Relaxed structures from a DFT study of these cases:
- tetrakis(dimethylamido)titanium adsorbed on a full inhibitor layer of bis(dimethylamino)dimethylsilane (bound by SiMe2(NMe2)2 → SiC6H17N2* + ½ H2; 1.9 per nm²) on bare Ru(0001)
- the reaction Ti(NMe2)4 → C8H23N4Ti* + H* (by C-H scission; Ti(NMe2)4 = tetrakis(dimethylamido)titanium) at a full inhibitor layer of bis(dimethylamino)dimethylsilane (bound by SiMe2(NMe2)2 → SiC6H17N2* + ½ H2; 1.9 per nm²) on bare Ru(0001)
- the reaction Ti(NMe2)4 → Ti(NMe2)3* + NMe2* (Ti(NMe2)4 = tetrakis(dimethylamido)titanium) at a full inhibitor layer of bis(dimethylamino)dimethylsilane (bound by SiMe2(NMe2)2 → SiC6H17N2* + ½ H2; 1.9 per nm²) on bare Ru(0001)
- the reaction [C6H17N2Si]* + Ti(NMe2)4 → NMe2* + [C6H17N2Si]Ti(NMe2)3* (Ti(NMe2)4 = tetrakis(dimethylamido)titanium) at a full inhibitor layer of bis(dimethylamino)dimethylsilane (bound by SiMe2(NMe2)2 → SiC6H17N2* + ½ H2; 1.9 per nm²) on bare Ru(0001)
- tetrakis(dimethylamido)titanium adsorbed on a full inhibitor layer of bis(dimethylamino)dimethylsilane (bound by SiMe2(NMe2)2 → SiC6H17N2* + ½ H2; 1.9 per nm²), less one molecule per cell, on bare Ru(0001)
- the reaction Ti(NMe2)4 → C8H23N4Ti* + H* (by C-H scission; Ti(NMe2)4 = tetrakis(dimethylamido)titanium) at a full inhibitor layer of bis(dimethylamino)dimethylsilane (bound by SiMe2(NMe2)2 → SiC6H17N2* + ½ H2; 1.9 per nm²), less one molecule per cell, on bare Ru(0001)
- the reaction Ti(NMe2)4 → Ti(NMe2)3* + NMe2* (Ti(NMe2)4 = tetrakis(dimethylamido)titanium) at a full inhibitor layer of bis(dimethylamino)dimethylsilane (bound by SiMe2(NMe2)2 → SiC6H17N2* + ½ H2; 1.9 per nm²), less one molecule per cell, on bare Ru(0001)
- the reaction [C6H17N2Si]* + Ti(NMe2)4 → NMe2* + [C6H17N2Si]Ti(NMe2)3* (Ti(NMe2)4 = tetrakis(dimethylamido)titanium) at a full inhibitor layer of bis(dimethylamino)dimethylsilane (bound by SiMe2(NMe2)2 → SiC6H17N2* + ½ H2; 1.9 per nm²), less one molecule per cell, on bare Ru(0001)

They can include metastable forms and reference structures, such as a clean host or a free molecule. Learned potentials proposed many of the starting structures, and made any amorphous part.

A slab (C20H58N8Ru100Si2Ti), relaxed in r2SCAN+rVV10 with the first 50 atoms held:
189
Lattice="13.485 0 0 -6.7425 11.6784 0 0 0 27.5" pbc="T T F"
Ru 0 1.557 6
Ru 2.697 1.557 6
Ru 5.394 1.557 6
Ru 8.091 1.557 6
Ru 10.788 1.557 6
Ru -1.349 3.893 6
Ru 1.348 3.893 6
Ru 4.045 3.893 6
Ru 6.742 3.893 6
Ru 9.439 3.893 6
Ru -2.697 6.229 6
Ru 0 6.229 6
Ru 2.697 6.229 6
Ru 5.394 6.229 6
Ru 8.091 6.229 6
Ru -4.046 8.564 6
Ru -1.349 8.564 6
Ru 1.348 8.564 6
Ru 4.045 8.564 6
Ru 6.742 8.564 6
Ru -5.394 10.9 6
Ru -2.697 10.9 6
Ru 0 10.9 6
Ru 2.697 10.9 6
Ru 5.394 10.9 6
Ru 1.348 0.779 8.126
Ru 4.045 0.779 8.126
Ru 6.742 0.779 8.126
Ru 9.439 0.779 8.126
Ru 12.136 0.779 8.126
Ru 0 3.114 8.126
Ru 2.697 3.114 8.126
Ru 5.394 3.114 8.126
Ru 8.091 3.114 8.126
Ru 10.788 3.114 8.126
Ru -1.349 5.45 8.126
Ru 1.348 5.45 8.126
Ru 4.045 5.45 8.126
Ru 6.742 5.45 8.126
Ru 9.439 5.45 8.126
Ru -2.697 7.786 8.126
Ru 0 7.786 8.126
Ru 2.697 7.786 8.126
Ru 5.394 7.786 8.126
Ru 8.091 7.786 8.126
Ru -4.046 10.121 8.126
Ru -1.349 10.121 8.126
Ru 1.348 10.121 8.126
Ru 4.045 10.121 8.126
Ru 6.742 10.121 8.126
Ru 5.392 1.548 10.245
Ru 10.801 1.546 10.224
Ru 1.358 3.889 10.23
Ru 4.035 3.883 10.229
Ru 6.749 3.905 10.25
Ru 2.683 6.228 10.234
Ru 5.409 6.236 10.243
Ru 8.093 6.233 10.229
Ru -5.397 10.9 10.244
Ru 5.393 10.913 10.25
Ru -0.014 1.552 10.254
Ru 2.699 1.566 10.253
Ru 8.088 1.559 10.261
Ru -1.35 3.893 10.254
Ru 9.436 3.892 10.256
Ru -2.677 6.248 10.258
Ru -0.008 6.242 10.251
Ru -4.036 8.576 10.252
Ru -1.339 8.561 10.279
Ru 1.317 8.571 10.266
Ru 4.052 8.57 10.25
Ru 6.738 8.557 10.26
Ru -2.701 10.888 10.254
Ru -0.002 10.882 10.256
Ru 2.692 10.899 10.261
Ru 1.345 0.786 12.297
Ru 4.017 0.811 12.279
Ru 6.759 0.789 12.278
Ru 9.44 0.764 12.329
Ru 0.028 3.127 12.277
Ru 2.657 3.106 12.289
Ru 5.397 3.113 12.307
Ru 8.087 3.114 12.293
Ru 10.799 3.104 12.321
Ru -1.37 5.425 12.281
Ru 4.064 5.432 12.277
Ru 9.428 5.432 12.282
Ru 1.35 5.481 12.316
Ru 2.724 7.818 12.277
Ru 5.397 7.835 12.298
Ru 8.051 7.784 12.281
Ru -4.08 10.139 12.28
Ru 1.356 10.115 12.307
Ru 4.046 10.093 12.295
Ru 6.733 10.128 12.299
Ru 12.136 0.779 12.407
Ru 6.689 5.438 12.377
Ru -2.789 7.762 12.434
Ru -1.362 10.209 12.425
Ru 0.057 7.714 12.632
C 10.871 1.492 14.006
C 5.454 4.723 13.998
H 4.342 5.061 14.113
N 0.98 6.443 14.144
H 9.818 1.063 14.216
H 10.713 2.628 14.181
H 5.349 3.582 14.184
H 2.68 7.775 14.336
H 9.358 5.617 14.384
H 1.482 0.808 14.504
H -0.505 5.011 14.543
H 8.248 7.735 14.537
H 6.614 0.645 14.564
H 7.64 3.276 14.628
N -3.135 7.493 14.57
Ti -1.395 8.569 14.569
H 7 10.283 14.643
N -1.378 10.605 14.551
H 4.196 0.688 14.734
H -2.348 5.527 14.678
H 0.722 10.77 14.744
H -3.466 10.863 14.801
C -3.249 6.086 14.913
C 2.12 6.983 14.881
H -4.329 9.212 14.898
C -0.189 11.304 15.018
C 0.279 5.557 15.076
H 2.823 6.182 15.134
H 6.324 7.604 15.13
C -4.342 8.139 15.065
H 2.963 10.827 15.079
C -2.524 11.318 15.103
C 1.062 1.035 15.519
H 0.981 4.803 15.46
H 0.953 2.119 15.568
C 8.011 3.459 15.648
H 9.103 3.546 15.59
Si 11.76 1.14 15.657
H -1.109 3.538 15.748
C 6.683 10.61 15.664
N -0.179 0.361 15.751
Si 5.866 5.272 15.758
H 1.789 7.463 15.806
H 4.717 7.46 15.803
H -0.157 6.117 15.913
C 5.749 7.123 15.924
H 5.735 10.119 15.878
H 9.99 5.941 15.974
H -4.5 7.932 16.135
H -0.215 11.451 16.108
H 1.829 0.714 16.24
H 7.787 2.561 16.248
N 7.425 4.661 16.198
C 3.12 10.782 16.161
H -2.469 11.352 16.203
H 5.283 2.663 16.303
H 0.86 9.252 16.293
H 3.531 2.857 16.437
H 3.556 9.791 16.382
H 7.444 10.239 16.365
C -1.48 2.808 16.467
N -0.994 8.277 16.477
N 10.702 0.181 16.624
H 2.144 10.824 16.659
H 11.046 3.174 16.843
N 4.671 4.606 16.825
C 4.495 3.169 16.869
H 6.11 7.492 16.888
C 0.204 8.839 17.058
H -2.75 7.344 17.167
H -0.775 2.772 17.3
H 2.682 5.098 17.365
C -1.78 7.675 17.529
C 7.833 4.861 17.577
H 3.875 6.383 17.603
H 0.783 8.078 17.609
H 8.927 4.91 17.651
C 3.723 5.306 17.659
H -0.025 9.643 17.777
H 4.535 2.793 17.901
C 11.027 0.03 18.03
H 7.43 5.796 17.971
H -1.269 6.803 17.972
H 7.495 4.045 18.236
H 4.855 10.786 18.226
H 11.621 0.873 18.386
H -1.956 8.387 18.351
H 3.367 11.663 18.63
H 3.827 5.005 18.712

A slab (C12H34N4Ru100Si2), relaxed in r2SCAN+rVV10 with the first 50 atoms held:
152
Lattice="13.485 0 0 -6.7425 11.6784 0 0 0 25" pbc="T T F"
Ru 0 1.557 6
Ru 2.697 1.557 6
Ru 5.394 1.557 6
Ru 8.091 1.557 6
Ru 10.788 1.557 6
Ru -1.349 3.893 6
Ru 1.348 3.893 6
Ru 4.045 3.893 6
Ru 6.742 3.893 6
Ru 9.439 3.893 6
Ru -2.697 6.229 6
Ru 0 6.229 6
Ru 2.697 6.229 6
Ru 5.394 6.229 6
Ru 8.091 6.229 6
Ru -4.046 8.564 6
Ru -1.349 8.564 6
Ru 1.348 8.564 6
Ru 4.045 8.564 6
Ru 6.742 8.564 6
Ru -5.394 10.9 6
Ru -2.697 10.9 6
Ru 0 10.9 6
Ru 2.697 10.9 6
Ru 5.394 10.9 6
Ru 1.348 0.779 8.126
Ru 4.045 0.779 8.126
Ru 6.742 0.779 8.126
Ru 9.439 0.779 8.126
Ru 12.136 0.779 8.126
Ru 0 3.114 8.126
Ru 2.697 3.114 8.126
Ru 5.394 3.114 8.126
Ru 8.091 3.114 8.126
Ru 10.788 3.114 8.126
Ru -1.349 5.45 8.126
Ru 1.348 5.45 8.126
Ru 4.045 5.45 8.126
Ru 6.742 5.45 8.126
Ru 9.439 5.45 8.126
Ru -2.697 7.786 8.126
Ru 0 7.786 8.126
Ru 2.697 7.786 8.126
Ru 5.394 7.786 8.126
Ru 8.091 7.786 8.126
Ru -4.046 10.121 8.126
Ru -1.349 10.121 8.126
Ru 1.348 10.121 8.126
Ru 4.045 10.121 8.126
Ru 6.742 10.121 8.126
Ru 10.805 1.548 10.223
Ru 1.35 3.897 10.249
Ru 4.033 3.886 10.24
Ru 2.682 6.236 10.247
Ru 8.095 6.233 10.238
Ru 5.394 10.906 10.25
Ru 5.392 1.545 10.256
Ru -0.007 1.551 10.254
Ru 2.701 1.562 10.253
Ru 8.083 1.551 10.258
Ru -1.351 3.897 10.253
Ru 6.746 3.9 10.251
Ru 9.438 3.898 10.261
Ru -2.693 6.233 10.252
Ru -0.006 6.228 10.263
Ru 5.404 6.235 10.251
Ru -4.048 8.569 10.253
Ru -1.352 8.562 10.254
Ru 1.345 8.567 10.259
Ru 4.04 8.56 10.252
Ru 6.743 8.558 10.259
Ru -5.392 10.897 10.252
Ru -2.705 10.899 10.254
Ru -0.001 10.902 10.252
Ru 2.695 10.899 10.26
Ru 1.354 0.786 12.315
Ru 4.052 0.769 12.301
Ru 6.731 0.752 12.302
Ru 9.438 0.77 12.324
Ru 2.66 3.101 12.295
Ru 5.383 3.116 12.312
Ru 8.083 3.104 12.305
Ru 10.8 3.114 12.311
Ru 0.03 3.15 12.294
Ru 1.326 5.447 12.307
Ru -1.341 5.457 12.305
Ru 4.044 5.453 12.306
Ru 9.441 5.472 12.313
Ru -2.697 7.794 12.303
Ru -0.003 7.786 12.306
Ru 2.685 7.802 12.306
Ru 5.39 7.824 12.3
Ru 8.083 7.787 12.297
Ru -4.035 10.101 12.302
Ru -1.353 10.121 12.307
Ru 1.341 10.115 12.307
Ru 4.033 10.075 12.298
Ru 6.734 10.11 12.311
Ru 12.126 0.781 12.385
Ru 6.688 5.438 12.356
C 10.884 1.521 13.978
C 5.453 4.732 13.983
H 9.843 1.089 14.207
H 10.737 2.658 14.168
H 5.304 3.601 14.188
H 4.402 5.179 14.185
H 1.453 0.443 14.306
H 8.24 3.03 14.394
H 9.306 5.348 14.385
H 6.74 10.126 14.499
H 6.88 7.574 15.192
H 2.827 11.035 15.151
C 1.097 0.778 15.334
H 1.113 1.866 15.355
C 8.079 3.218 15.504
H -0.757 3.479 15.47
C 9.028 5.405 15.482
C 6.53 10.486 15.546
N 13.298 0.236 15.632
Si 11.825 1.171 15.597
Si 6.244 5.198 15.627
H 3.672 3.809 15.664
H 8.87 6.458 15.705
H 5.211 7.406 15.725
H 7.213 2.623 15.796
N 7.88 4.609 15.774
H 5.557 10.082 15.824
C 6.229 7.038 15.889
H 1.876 0.377 15.995
H 8.981 2.824 15.987
H 9.917 5.043 16.009
H 7.312 10.033 16.167
C 2.992 11.041 16.23
C -1.174 2.847 16.262
H 3.319 10.028 16.51
N 10.706 0.366 16.628
H 11.427 3.358 16.651
C 4.021 3.794 16.697
H 2.024 11.218 16.717
N 5.365 4.319 16.82
H 6.517 7.293 16.914
H 3.982 2.751 17.042
H -0.438 2.783 17.065
H 3.302 4.368 17.3
C 11.048 0.252 18.035
C 5.839 4.294 18.191
H 11.744 1.037 18.331
H 6.855 4.685 18.251
H 4.771 10.96 18.269
H 5.854 3.266 18.578
H 10.149 0.346 18.655
H 5.198 4.889 18.856
